Relaxed point defects in MoW6Si14N28 (R3)

Each is one defect in a periodic cell, named by the atoms that it adds and removes. Nearby atoms may have rearranged, and its site needn't be the most stable one. Unless it was free, the lattice is the bulk crystal's, which may come from another functional.

N in place of one Si atom (Mo3N85Si41W18, charge -3), loosely relaxed in r2SCAN+rVV10:
147
Lattice="0 -4.4196 9.9396 -11.4823 -6.6293 0 0 -13.2587 0" pbc="T T T"
Mo -11.453 -15.456 0.018
W -4.372 -12.618 0.003
W -2.175 -10.721 0.033
W -4.892 -9.773 0.024
W -5.439 -6.949 0.03
W -3.262 -5.056 0.022
W -6.007 -4.115 -0.001
W -2.686 -7.871 0.077
N -11.476 -19.899 1.23
N -9.297 -18 1.23
N -7.1 -16.104 1.243
N -9.79 -15.172 1.217
N -4.928 -14.198 1.247
N -7.657 -13.26 1.231
N -10.368 -12.283 1.175
N -5.48 -11.362 1.248
N -8.203 -10.422 1.227
N -10.927 -9.475 1.226
N -8.757 -7.573 1.228
N -6.583 -5.694 1.238
N -1.619 -4.757 1.25
N -2.168 -1.88 1.226
N -2.733 -12.318 1.257
N -0.542 -10.424 1.275
N -3.258 -9.462 1.302
N -6.005 -8.524 1.26
N -0.9 -7.45 1.282
N -3.797 -6.619 1.326
N -4.378 -3.801 1.254
N -0.723 -7.011 2.627
Si -9.876 -15.199 2.947
Si -10.468 -12.341 2.913
Si -9.334 -18.006 2.965
Si -4.356 -17.081 3.01
Si -7.119 -16.111 2.982
Si -2.202 -15.171 2.967
Si -4.935 -14.218 2.984
Si -7.701 -13.271 2.969
Si -0.016 -13.284 2.966
Si -2.746 -12.305 3.004
Si -5.491 -11.38 2.987
Si -8.227 -10.435 2.964
Si -10.966 -9.506 2.971
Si -6.013 -8.532 2.997
Si -8.766 -7.597 2.961
Si -6.613 -5.684 2.971
Si -0.623 -10.395 3.052
Si -3.225 -9.462 3.083
Si -3.823 -6.603 3.136
Si -1.649 -4.936 3.056
N -10.906 -13.922 3.34
N -8.786 -12.002 3.433
N -9.314 -9.167 3.449
N -2.727 -3.451 3.436
N -9.854 -19.595 3.452
N -7.705 -17.682 3.459
N -10.405 -16.767 3.463
N -5.482 -15.792 3.473
N -8.226 -14.856 3.463
N -0.552 -14.856 3.451
N -3.297 -13.897 3.466
N -6.054 -12.963 3.464
N -1.093 -12.061 3.471
N -11.479 -11.052 3.486
N -3.884 -11.085 3.483
N -6.593 -10.115 3.466
N -4.411 -8.226 3.515
N -7.141 -7.276 3.461
N -5.044 -5.345 3.476
N -1.709 -9.358 3.682
N -2.54 -6.018 3.931
N -8.188 -19.256 6.447
N -8.729 -16.411 6.426
N -11.472 -15.464 6.444
N -9.285 -13.572 6.441
N -9.832 -10.73 6.449
N -0.534 -5.988 6.447
N -10.383 -21.151 6.457
N -10.928 -18.312 6.452
N -6.003 -17.347 6.461
N -1.089 -16.406 6.47
N -3.815 -15.445 6.488
N -6.545 -14.51 6.461
N -1.63 -13.573 6.481
N -4.358 -12.622 6.491
N -7.094 -11.682 6.464
N -2.182 -10.745 6.489
N -4.907 -9.792 6.486
N -7.642 -8.842 6.463
N -2.742 -7.889 6.458
N -5.456 -6.938 6.469
N -3.288 -5.017 6.504
Si -9.832 -19.571 6.941
Si -7.643 -17.672 6.932
Si -10.377 -16.724 6.911
Si -8.19 -14.833 6.929
Si -10.935 -13.886 6.923
Si -8.741 -11.996 6.936
Si -11.478 -11.047 6.936
Si -9.288 -9.155 6.943
Si -1.639 -9.146 6.908
Si -7.094 -7.259 6.947
Si -2.188 -6.303 6.891
Si -4.913 -18.613 6.957
Si -2.728 -16.717 6.968
Si -5.454 -15.772 6.959
Si -0.54 -14.834 6.971
Si -3.263 -13.877 6.995
Si -5.997 -12.938 6.969
Si -1.083 -11.994 6.971
Si -3.81 -11.048 6.992
Si -6.547 -10.105 6.961
Si -4.362 -8.205 6.961
N -10.346 -16.722 8.632
N -9.298 -22.415 8.67
N -7.089 -20.523 8.675
N -9.815 -19.577 8.665
N -4.926 -18.612 8.688
N -7.636 -17.677 8.662
N -2.729 -16.71 8.699
N -5.454 -15.766 8.69
N -8.183 -14.838 8.658
N -0.548 -14.836 8.699
N -10.929 -13.882 8.656
N -3.248 -13.863 8.728
N -5.975 -12.935 8.698
N -8.746 -11.989 8.665
N -1.08 -11.992 8.699
N -3.8 -11.057 8.727
N -11.479 -11.042 8.669
N -6.545 -10.118 8.689
N -1.655 -9.134 8.654
N -4.373 -8.225 8.693
N -2.175 -6.307 8.654
W -10.943 -22.725 9.936
W -8.731 -20.843 9.917
W -6.552 -18.938 9.931
W -9.275 -17.994 9.904
W -1.635 -17.993 9.923
W -7.103 -16.096 9.923
W -9.825 -15.144 9.898
Mo -7.642 -13.255 9.924
W -10.385 -12.312 9.914
W -8.203 -10.42 9.92
W -0.516 -10.385 9.866
W -1.093 -7.577 9.922
Mo -3.818 -6.63 9.931

N in place of one Si atom (Mo3N85Si41W18, charge -5), loosely relaxed in r2SCAN+rVV10:
147
Lattice="0 -4.4196 9.9396 -11.4823 -6.6293 0 0 -13.2587 0" pbc="T T T"
Mo -3.822 -15.455 0.007
W -6.556 -14.511 0.006
W -9.301 -13.573 0.009
W -4.368 -12.609 0.001
W -2.692 -7.871 0.012
W -3.249 -5.037 0.009
W -6.01 -4.104 0.007
N -11.459 -19.891 1.224
N -9.285 -18 1.229
N -2.719 -12.294 1.249
N -5.468 -11.347 1.249
N -0.512 -10.451 1.194
N -8.2 -10.412 1.23
N -10.92 -9.465 1.227
N -6.019 -8.514 1.22
N -8.753 -7.569 1.218
N -1.084 -7.563 1.159
N -6.569 -5.689 1.239
N -2.164 -1.87 1.241
N -7.096 -16.097 1.253
N -9.83 -15.148 1.263
N -4.922 -14.178 1.258
N -7.65 -13.249 1.257
N -10.388 -12.312 1.261
N -3.288 -9.448 1.269
N -3.816 -6.614 1.258
N -1.633 -4.722 1.287
N -4.371 -3.785 1.261
Si -0.446 -10.474 2.902
Si -6.001 -8.496 2.947
Si -8.74 -7.581 2.946
Si -11.455 -19.917 2.957
Si -9.261 -17.99 2.962
Si -4.341 -17.044 2.999
Si -7.083 -16.086 2.985
Si -9.882 -15.092 3.029
Si -2.177 -15.129 2.97
Si -4.903 -14.18 2.991
Si -7.663 -13.251 3.002
Si -10.415 -12.389 3.03
Si -2.706 -12.254 2.986
Si -5.439 -11.336 2.986
Si -8.186 -10.414 2.962
Si -10.931 -9.506 2.957
Si -3.76 -6.58 3.026
Si -6.55 -5.673 2.969
Si -1.657 -4.791 3.046
Si -3.196 -9.37 3.104
N -1.496 -9.271 3.213
N -9.817 -19.578 3.445
N -9.285 -9.148 3.447
N -4.427 -8.145 3.426
N -7.12 -7.252 3.448
N -7.637 -17.674 3.462
N -10.327 -16.761 3.459
N -5.443 -15.762 3.479
N -8.15 -14.846 3.477
N -0.519 -14.849 3.453
N -3.26 -13.848 3.467
N -6.001 -12.919 3.479
N -8.713 -11.957 3.47
N -1.037 -12.043 3.456
N -11.465 -11.043 3.48
N -3.821 -11.026 3.479
N -6.55 -10.073 3.454
N -4.965 -5.331 3.473
N -2.723 -3.402 3.482
N -10.741 -13.858 3.66
N -2.326 -6.139 3.66
N -2.122 -8.899 4.463
Si -1.7 -9.12 6.044
N -10.935 -18.31 6.445
N -11.475 -15.479 6.388
N -1.638 -13.577 6.449
N -2.196 -10.777 6.433
N -9.842 -10.726 6.443
N -10.386 -21.144 6.451
N -8.202 -19.25 6.46
N -6.021 -17.351 6.467
N -8.759 -16.416 6.464
N -1.097 -16.411 6.451
N -3.83 -15.453 6.465
N -6.563 -14.514 6.458
N -9.292 -13.571 6.465
N -4.374 -12.616 6.466
N -7.104 -11.671 6.451
N -4.914 -9.773 6.473
N -7.649 -8.83 6.454
N -5.477 -6.934 6.484
N -0.558 -5.995 6.46
N -3.293 -5.026 6.49
N -2.784 -7.846 6.559
Si -8.21 -14.835 6.942
Si -10.961 -13.911 6.906
Si -6.008 -12.934 6.948
Si -8.75 -11.996 6.93
Si -1.1 -11.978 6.947
Si -6.549 -10.094 6.947
Si -9.293 -9.149 6.937
Si -0.007 -4.426 6.924
Si -9.847 -19.561 6.959
Si -4.922 -18.615 6.961
Si -7.664 -17.668 6.959
Si -10.425 -16.721 6.955
Si -2.738 -16.719 6.954
Si -5.468 -15.773 6.956
Si -0.549 -14.832 6.95
Si -3.275 -13.873 6.959
Si -3.801 -11.031 6.971
Si -4.371 -8.198 6.998
Si -7.108 -7.249 6.961
Si -2.197 -6.311 6.957
N -10.936 -13.905 8.648
N -9.281 -22.403 8.661
N -7.1 -20.509 8.687
N -9.824 -19.562 8.679
N -4.929 -18.603 8.691
N -7.652 -17.676 8.686
N -10.395 -16.734 8.675
N -2.733 -16.714 8.682
N -5.465 -15.773 8.682
N -8.2 -14.852 8.67
N -0.547 -14.837 8.667
N -3.269 -13.873 8.683
N -5.998 -12.933 8.67
N -8.75 -11.981 8.655
N -1.092 -11.978 8.651
N -11.479 -11.046 8.654
N -3.814 -11.035 8.688
N -6.554 -10.095 8.673
N -1.646 -9.143 8.736
N -4.39 -8.207 8.713
N -2.176 -6.293 8.689
W -10.923 -22.73 9.9
W -8.743 -20.827 9.937
W -1.628 -17.985 9.927
W -7.11 -16.094 9.934
W -9.846 -15.162 9.925
W -2.185 -15.133 9.938
W -4.905 -14.187 9.937
Mo -7.652 -13.254 9.909
Mo -0.006 -13.224 9.928
W -10.386 -12.314 9.903
W -5.453 -11.358 9.932
W -8.196 -10.413 9.914
W -0.57 -10.413 9.938
W -1.093 -7.597 9.927

N in place of one Si atom (Mo3N85Si41W18, charge -2, atomic moments summing to 0.8 μB), loosely relaxed in r2SCAN+rVV10:
147
Lattice="0 -4.4196 9.9396 -11.4823 -6.6293 0 0 -13.2587 0" pbc="T T T"
W -10.944 -18.309 -0.001
Mo -11.454 -15.467 0.015
W -4.373 -12.619 0.002
W -2.178 -10.727 0.029
W -4.897 -9.777 0.021
W -5.448 -6.95 0.025
W -3.27 -5.053 0.016
W -6.009 -4.112 0
W -2.702 -7.872 0.07
N -11.477 -19.898 1.236
N -9.297 -17.999 1.236
N -7.103 -16.101 1.245
N -9.799 -15.168 1.218
N -4.928 -14.197 1.246
N -7.659 -13.26 1.233
N -10.36 -12.283 1.19
N -5.481 -11.363 1.248
N -8.203 -10.423 1.232
N -10.927 -9.473 1.231
N -8.756 -7.572 1.235
N -6.577 -5.69 1.244
N -1.627 -4.747 1.249
N -2.172 -1.886 1.233
N -2.735 -12.319 1.257
N -0.543 -10.431 1.27
N -3.264 -9.464 1.293
N -6.005 -8.525 1.259
N -0.943 -7.492 1.303
N -3.808 -6.62 1.308
N -4.38 -3.799 1.253
N -0.648 -6.932 2.568
Si -9.883 -15.21 2.939
Si -10.437 -12.301 2.927
Si -9.327 -18.007 2.971
Si -4.367 -17.071 3.001
Si -7.126 -16.108 2.983
Si -2.201 -15.169 2.973
Si -4.935 -14.215 2.983
Si -7.691 -13.27 2.968
Si -0.015 -13.278 2.972
Si -2.746 -12.307 3.003
Si -5.485 -11.376 2.986
Si -8.218 -10.426 2.968
Si -0.624 -10.396 3.047
Si -10.958 -9.489 2.973
Si -6.01 -8.531 2.996
Si -8.76 -7.591 2.967
Si -6.596 -5.685 2.979
Si -1.656 -4.877 3.037
Si -3.222 -9.462 3.074
Si -3.819 -6.62 3.099
N -10.949 -13.911 3.321
N -8.776 -12 3.445
N -2.733 -3.46 3.448
N -9.852 -19.592 3.46
N -7.693 -17.683 3.466
N -10.406 -16.766 3.467
N -5.486 -15.79 3.473
N -0.554 -14.852 3.459
N -8.242 -14.849 3.461
N -3.297 -13.9 3.469
N -6.05 -12.96 3.466
N -1.095 -12.054 3.474
N -3.875 -11.08 3.482
N -6.587 -10.112 3.469
N -9.309 -9.163 3.456
N -4.404 -8.224 3.506
N -7.132 -7.273 3.467
N -5.007 -5.353 3.481
N -0.001 -4.412 3.481
N -1.694 -9.318 3.647
N -2.436 -6.12 3.821
N -8.734 -16.414 6.435
N -11.472 -15.465 6.448
N -9.288 -13.573 6.443
N -10.385 -21.153 6.46
N -8.192 -19.258 6.452
N -10.932 -18.313 6.459
N -6.005 -17.352 6.461
N -1.089 -16.409 6.47
N -3.817 -15.451 6.486
N -6.548 -14.514 6.46
N -1.632 -13.573 6.484
N -4.36 -12.626 6.487
N -7.097 -11.683 6.464
N -9.835 -10.732 6.452
N -2.182 -10.746 6.489
N -4.91 -9.794 6.484
N -7.645 -8.843 6.464
N -2.741 -7.89 6.462
N -5.459 -6.942 6.467
N -0.535 -5.991 6.451
N -3.284 -5.028 6.487
Si -9.835 -19.573 6.942
Si -7.645 -17.675 6.935
Si -10.38 -16.726 6.918
Si -8.192 -14.834 6.933
Si -10.935 -13.887 6.931
Si -8.742 -11.996 6.94
Si -11.479 -11.048 6.94
Si -9.29 -9.156 6.945
Si -1.639 -9.149 6.911
Si -7.097 -7.261 6.947
Si -2.186 -6.308 6.906
Si -4.914 -18.618 6.954
Si -2.729 -16.722 6.965
Si -5.457 -15.776 6.958
Si -0.541 -14.836 6.968
Si -3.267 -13.881 6.989
Si -6.001 -12.94 6.966
Si -1.086 -11.996 6.974
Si -3.813 -11.05 6.983
Si -6.55 -10.106 6.959
Si -4.364 -8.207 6.958
N -10.361 -16.723 8.645
N -9.299 -22.415 8.676
N -7.092 -20.522 8.678
N -9.82 -19.579 8.67
N -4.925 -18.613 8.686
N -7.641 -17.678 8.667
N -2.731 -16.718 8.697
N -5.458 -15.769 8.69
N -8.186 -14.838 8.663
N -0.55 -14.84 8.7
N -10.929 -13.883 8.664
N -3.253 -13.865 8.725
N -5.98 -12.937 8.697
N -8.748 -11.989 8.671
N -1.086 -11.991 8.708
N -3.806 -11.059 8.721
N -11.479 -11.044 8.674
N -6.549 -10.115 8.69
N -1.647 -9.143 8.661
N -4.375 -8.224 8.692
N -2.175 -6.308 8.662
W -8.732 -20.843 9.921
W -6.552 -18.939 9.931
W -9.284 -17.994 9.908
W -1.636 -17.995 9.928
W -7.106 -16.096 9.925
W -9.825 -15.143 9.905
Mo -7.643 -13.254 9.928
W -10.385 -12.311 9.921
W -8.202 -10.42 9.926
W -0.523 -10.389 9.892
W -1.093 -7.574 9.925
Mo -3.821 -6.631 9.932

N in place of one Si atom (Mo3N85Si41W18, charge -4, atomic moments summing to 0.7 μB), loosely relaxed in r2SCAN+rVV10:
147
Lattice="0 -4.4196 9.9396 -11.4823 -6.6293 0 0 -13.2587 0" pbc="T T T"
W -9.299 -13.57 0.002
W -2.182 -10.713 0.009
W -4.908 -9.766 0.002
W -2.695 -7.874 0.01
N -11.464 -19.887 1.229
N -9.284 -17.99 1.235
N -7.089 -16.095 1.245
N -4.919 -14.182 1.246
N -7.65 -13.246 1.25
N -10.393 -12.308 1.242
N -2.723 -12.3 1.247
N -5.471 -11.349 1.245
N -8.203 -10.41 1.226
N -0.533 -10.413 1.238
N -10.93 -9.466 1.211
N -6.014 -8.51 1.228
N -8.753 -7.563 1.221
N -1.09 -7.552 1.163
N -3.815 -6.608 1.24
N -6.565 -5.683 1.235
N -1.635 -4.723 1.228
N -4.364 -3.787 1.235
N -2.16 -1.878 1.222
N -9.825 -15.139 1.262
N -3.274 -9.449 1.285
Si -0.443 -10.438 2.943
Si -10.935 -9.501 2.945
Si -11.46 -19.901 2.961
Si -9.26 -17.983 2.967
Si -4.338 -17.049 2.976
Si -7.076 -16.089 2.978
Si -9.859 -15.081 3.029
Si -2.172 -15.144 2.953
Si -4.903 -14.189 2.98
Si -7.662 -13.251 2.995
Si -10.414 -12.386 3.014
Si -2.712 -12.276 2.98
Si -5.454 -11.349 2.978
Si -8.19 -10.411 2.958
Si -5.998 -8.497 2.955
Si -8.741 -7.576 2.95
Si -3.751 -6.583 3.005
Si -6.546 -5.673 2.965
Si -1.651 -4.81 3.004
Si -3.243 -9.408 3.095
N -0.523 -14.841 3.445
N -1.559 -9.281 3.434
N -9.29 -9.146 3.44
N -4.406 -8.154 3.441
N -7.114 -7.251 3.449
N -2.714 -3.425 3.449
N -9.82 -19.569 3.45
N -7.632 -17.673 3.461
N -10.322 -16.742 3.469
N -5.434 -15.772 3.465
N -8.139 -14.847 3.473
N -3.257 -13.865 3.458
N -6.002 -12.929 3.472
N -8.715 -11.956 3.459
N -1.049 -12.014 3.455
N -11.471 -11.044 3.45
N -3.832 -11.048 3.468
N -6.55 -10.076 3.453
N -4.951 -5.338 3.458
N -10.739 -13.857 3.649
N -2.296 -6.178 3.621
N -2.169 -9.161 4.675
N -10.937 -18.308 6.446
N -11.442 -15.464 6.4
N -9.837 -10.719 6.447
Si -1.686 -9.142 6.445
N -10.388 -21.141 6.458
N -8.206 -19.244 6.457
N -6.021 -17.345 6.459
N -8.748 -16.412 6.453
N -1.094 -16.406 6.457
N -3.831 -15.449 6.463
N -6.561 -14.513 6.454
N -9.278 -13.56 6.456
N -1.638 -13.589 6.451
N -4.382 -12.628 6.461
N -7.1 -11.667 6.451
N -2.213 -10.821 6.471
N -4.913 -9.771 6.464
N -7.652 -8.826 6.455
N -2.801 -7.794 6.525
N -5.487 -6.921 6.466
N -0.549 -5.981 6.457
N -3.294 -5.007 6.476
Si -4.923 -18.605 6.95
Si -10.401 -16.721 6.945
Si -8.205 -14.831 6.937
Si -10.939 -13.89 6.897
Si -6.014 -12.937 6.949
Si -8.744 -11.987 6.931
Si -6.551 -10.089 6.943
Si -9.293 -9.144 6.944
Si -2.195 -6.274 6.945
Si 0.001 -4.414 6.93
Si -9.846 -19.559 6.959
Si -7.659 -17.665 6.952
Si -2.736 -16.708 6.953
Si -5.468 -15.77 6.952
Si -0.546 -14.834 6.961
Si -3.278 -13.876 6.962
Si -1.094 -12.007 6.95
Si -3.828 -11.051 6.969
Si -4.387 -8.179 6.97
Si -7.114 -7.243 6.955
N -10.925 -13.888 8.64
N -1.645 -9.146 8.596
N -9.289 -22.397 8.67
N -7.102 -20.506 8.682
N -9.827 -19.561 8.681
N -4.928 -18.6 8.681
N -7.651 -17.671 8.681
N -10.382 -16.735 8.666
N -2.73 -16.708 8.684
N -5.464 -15.768 8.68
N -8.198 -14.846 8.665
N -0.547 -14.83 8.683
N -3.268 -13.877 8.689
N -5.998 -12.934 8.673
N -8.748 -11.974 8.659
N -1.089 -11.995 8.654
N -11.475 -11.032 8.662
N -3.827 -11.048 8.684
N -6.557 -10.095 8.67
N -4.394 -8.2 8.688
N -2.174 -6.274 8.675
W -10.929 -22.716 9.922
W -8.741 -20.82 9.938
Mo -3.818 -19.874 9.928
W -6.556 -18.926 9.937
W -1.627 -17.979 9.925
W -4.371 -17.028 9.935
W -7.109 -16.089 9.93
W -9.845 -15.155 9.914
Mo -7.653 -13.252 9.912
Mo -0.007 -13.218 9.936
W -10.383 -12.308 9.904
W -5.456 -11.358 9.93
W -8.197 -10.406 9.917
W -0.565 -10.419 9.905
W -3.256 -9.457 9.905
W -6.009 -8.522 9.934
W -1.092 -7.588 9.885

N in place of one W atom (Mo3N85Si42W17, charge +1), loosely relaxed in r2SCAN+rVV10:
147
Lattice="0 -4.4196 9.9396 -11.4823 -6.6293 0 0 -13.2587 0" pbc="T T T"
W -2.747 -7.885 -0.001
N -8.782 -7.611 1.129
N -11.449 -19.902 1.229
N -7.141 -16.147 1.23
N -9.856 -15.135 1.247
N -4.933 -14.205 1.25
N -0.578 -10.405 1.247
N -10.949 -9.499 1.249
N -3.295 -9.467 1.249
N -6.022 -8.513 1.243
N -3.835 -6.624 1.245
N -4.345 -3.784 1.249
N -2.174 -1.876 1.248
N -9.42 -17.884 1.259
N -7.653 -13.287 1.252
N -10.397 -12.325 1.253
N -2.739 -12.314 1.25
N -5.47 -11.37 1.251
N -8.199 -10.488 1.254
N -1.117 -7.557 1.255
N -6.415 -5.601 1.274
N -1.64 -4.729 1.257
Si -8.718 -7.526 2.939
Si -11.471 -19.878 2.976
Si -9.306 -17.959 2.956
Si -4.365 -17.04 2.99
Si -7.116 -16.105 2.97
Si -9.852 -15.146 2.99
Si -2.186 -15.141 2.984
Si -4.925 -14.203 2.984
Si -7.655 -13.26 2.989
Si -10.388 -12.307 2.989
Si -2.734 -12.307 2.986
Si -5.466 -11.362 2.988
Si -8.191 -10.417 2.987
Si -0.551 -10.403 2.989
Si -10.933 -9.459 2.988
Si -3.286 -9.462 2.986
Si -6.009 -8.512 2.976
Si -1.1 -7.567 2.988
Si -3.829 -6.613 2.989
Si -6.535 -5.646 2.967
Si -1.637 -4.723 2.993
N -9.826 -19.559 3.431
N -9.275 -9.112 3.396
N -7.098 -7.234 3.432
N -7.665 -17.673 3.471
N -10.407 -16.709 3.512
N -5.475 -15.782 3.463
N -8.206 -14.836 3.473
N -0.539 -14.825 3.466
N -10.94 -13.88 3.483
N -3.283 -13.884 3.476
N -6.017 -12.938 3.481
N -8.748 -11.99 3.484
N -1.087 -11.994 3.463
N -11.472 -11.035 3.483
N -3.826 -11.044 3.475
N -6.557 -10.091 3.473
N -1.648 -9.145 3.478
N -4.375 -8.196 3.473
N -2.186 -6.301 3.48
N -4.898 -5.349 3.523
N -2.724 -3.456 3.481
N -10.406 -21.13 6.427
N -4.898 -9.77 6.418
N -8.205 -19.259 6.468
N -10.942 -18.302 6.459
N -6.016 -17.359 6.459
N -8.749 -16.41 6.457
N -1.086 -16.413 6.476
N -11.474 -15.455 6.459
N -3.826 -15.463 6.463
N -6.557 -14.511 6.466
N -1.648 -13.566 6.462
N -9.275 -13.531 6.541
N -4.376 -12.617 6.466
N -7.098 -11.654 6.507
N -9.826 -10.72 6.504
N -2.186 -10.722 6.461
N -7.665 -8.835 6.468
N -2.725 -7.877 6.46
N -5.475 -6.945 6.476
N -0.538 -5.985 6.472
N -3.281 -5.045 6.464
Si -9.851 -19.566 6.943
Si -4.924 -18.624 6.947
Si -7.655 -17.681 6.942
Si -10.389 -16.728 6.942
Si -2.734 -16.727 6.947
Si -5.466 -15.783 6.945
Si -8.191 -14.838 6.946
Si -0.55 -14.822 6.947
Si -10.933 -13.88 6.945
Si -3.286 -13.882 6.95
Si -1.1 -11.987 6.948
Si -3.829 -11.033 6.947
Si -1.638 -9.144 6.941
Si -4.366 -8.202 6.945
Si -2.186 -6.302 6.95
Si -6.009 -12.933 6.96
Si -8.718 -11.947 6.996
Si -11.471 -11.039 6.959
Si -6.535 -10.066 6.968
Si -9.305 -9.119 6.981
Si -7.116 -7.266 6.965
N -9.42 -22.305 8.679
N -7.14 -20.568 8.707
N -9.856 -19.556 8.689
N -4.933 -18.626 8.685
N -7.653 -17.707 8.682
N -10.398 -16.745 8.682
N -2.739 -16.732 8.685
N -5.47 -15.789 8.684
N -8.199 -14.907 8.682
N -0.577 -14.824 8.69
N -10.949 -13.918 8.686
N -3.295 -13.887 8.689
N -6.021 -12.932 8.694
N -1.118 -11.978 8.684
N -11.448 -11.063 8.707
N -3.835 -11.045 8.693
N -6.416 -10.02 8.663
N -1.64 -9.15 8.68
N -4.345 -8.205 8.689
N -2.174 -6.296 8.688
N -8.782 -12.032 8.807
W -10.918 -22.652 9.938
W -8.805 -20.837 9.938
Mo -3.821 -19.877 9.938
W -6.564 -18.973 9.937
W -9.298 -18.004 9.937
W -1.635 -17.98 9.937
W -4.382 -17.054 9.937
W -7.102 -16.146 9.937
W -9.84 -15.191 9.937
W -2.205 -15.154 9.938
W -4.932 -14.203 9.938
Mo -7.674 -13.377 9.938
Mo -0.03 -13.236 9.939
W -10.458 -12.384 9.938
N -8.072 -11.345 9.938
W -5.497 -11.335 9.938
W -0.561 -10.418 9.938
W -3.269 -9.467 9.939
W -5.967 -8.583 9.938
W -1.106 -7.581 9.938

N in place of one W atom (Mo3N85Si42W17, charge -1), loosely relaxed in r2SCAN+rVV10:
147
Lattice="0 -4.4196 9.9396 -11.4823 -6.6293 0 0 -13.2587 0" pbc="T T T"
Mo -7.69 -8.955 -0.001
N -8.761 -7.581 1.119
N -9.361 -17.923 1.233
N -7.122 -16.14 1.233
N -4.936 -14.199 1.249
N -0.02 -13.252 1.249
N -10.951 -9.49 1.248
N -6.023 -8.512 1.239
N -3.826 -6.624 1.249
N -9.854 -15.139 1.253
N -7.66 -13.284 1.254
N -10.4 -12.327 1.256
N -2.749 -12.311 1.252
N -5.476 -11.364 1.251
N -8.211 -10.491 1.254
N -0.576 -10.415 1.252
N -3.291 -9.465 1.253
N -1.113 -7.563 1.256
N -6.402 -5.621 1.278
N -1.641 -4.733 1.259
N -4.35 -3.784 1.25
N -2.179 -1.89 1.25
Si -9.3 -17.964 2.92
Si -8.719 -7.521 2.913
Si -11.48 -19.875 2.974
Si -4.366 -17.041 2.986
Si -7.114 -16.106 2.962
Si -9.852 -15.152 2.983
Si -2.184 -15.142 2.98
Si -4.925 -14.203 2.978
Si -7.659 -13.26 2.986
Si -10.39 -12.308 2.988
Si -2.735 -12.305 2.982
Si -5.469 -11.359 2.983
Si -8.196 -10.413 2.982
Si -0.548 -10.406 2.981
Si -10.933 -9.454 2.976
Si -3.285 -9.46 2.985
Si -6.013 -8.509 2.966
Si -1.097 -7.569 2.986
Si -3.828 -6.611 2.987
Si -6.533 -5.649 2.957
Si -1.635 -4.723 2.991
N -9.83 -19.559 3.425
N -9.275 -9.106 3.391
N -7.1 -7.235 3.437
N -7.659 -17.673 3.469
N -10.402 -16.716 3.504
N -5.471 -15.78 3.468
N -8.205 -14.837 3.475
N -0.542 -14.826 3.475
N -10.939 -13.881 3.488
N -3.283 -13.884 3.475
N -6.018 -12.937 3.479
N -8.75 -11.989 3.485
N -1.096 -11.989 3.478
N -11.471 -11.034 3.485
N -3.83 -11.042 3.476
N -6.561 -10.09 3.47
N -1.648 -9.144 3.483
N -4.377 -8.194 3.473
N -2.183 -6.301 3.483
N -4.894 -5.348 3.531
N -2.724 -3.458 3.484
N -10.401 -21.138 6.436
N -4.894 -9.769 6.41
N -8.204 -19.259 6.467
N -10.941 -18.303 6.453
N -6.018 -17.357 6.461
N -8.75 -16.408 6.454
N -1.095 -16.409 6.462
N -11.473 -15.454 6.456
N -3.831 -15.461 6.461
N -6.561 -14.509 6.468
N -1.648 -13.565 6.457
N -9.274 -13.525 6.546
N -4.378 -12.616 6.466
N -7.1 -11.655 6.502
N -9.83 -10.72 6.512
N -2.184 -10.723 6.458
N -7.659 -8.836 6.471
N -2.725 -7.878 6.456
N -5.472 -6.943 6.471
N -0.54 -5.986 6.463
N -3.282 -5.045 6.465
Si -9.851 -19.572 6.949
Si -7.659 -17.681 6.944
Si -10.391 -16.729 6.942
Si -1.097 -11.989 6.949
Si -3.828 -11.031 6.949
Si -1.636 -9.144 6.943
Si -4.366 -8.202 6.949
Si -4.925 -18.623 6.952
Si -2.736 -16.725 6.951
Si -5.47 -15.78 6.95
Si -8.196 -14.834 6.953
Si -0.548 -14.826 6.954
Si -10.934 -13.875 6.958
Si -3.284 -13.88 6.951
Si -6.013 -12.929 6.971
Si -8.719 -11.94 7.024
Si -11.48 -11.035 6.962
Si -6.532 -10.068 6.979
Si -9.299 -9.125 7.018
Si -7.114 -7.268 6.972
Si -2.184 -6.303 6.954
N -9.36 -22.344 8.707
N -7.122 -20.562 8.703
N -9.854 -19.561 8.682
N -4.936 -18.62 8.685
N -7.66 -17.704 8.68
N -10.401 -16.747 8.679
N -2.749 -16.729 8.684
N -5.475 -15.783 8.684
N -8.21 -14.909 8.682
N -0.576 -14.835 8.685
N -10.951 -13.909 8.687
N -3.291 -13.884 8.685
N -6.023 -12.931 8.699
N -1.114 -11.983 8.682
N -3.826 -11.044 8.689
N -6.403 -10.041 8.661
N -1.642 -9.153 8.678
N -4.35 -8.205 8.687
N -2.178 -6.31 8.686
N -0.019 -4.413 8.688
N -8.76 -12.002 8.818
W -10.934 -22.719 9.938
W -8.815 -20.869 9.939
Mo -3.826 -19.88 9.938
W -6.57 -18.969 9.937
W -9.302 -18.008 9.936
W -1.652 -17.986 9.937
W -4.387 -17.046 9.937
W -7.112 -16.143 9.936
W -9.853 -15.189 9.937
W -2.202 -15.153 9.938
W -4.926 -14.201 9.938
Mo -0.019 -13.249 9.938
W -10.465 -12.328 9.938
W -2.743 -12.306 9.939
N -8.007 -11.338 9.938
W -5.491 -11.311 9.938
W -0.559 -10.421 9.937
W -3.272 -9.467 9.938
W -5.983 -8.567 9.938
W -1.1 -7.586 9.938
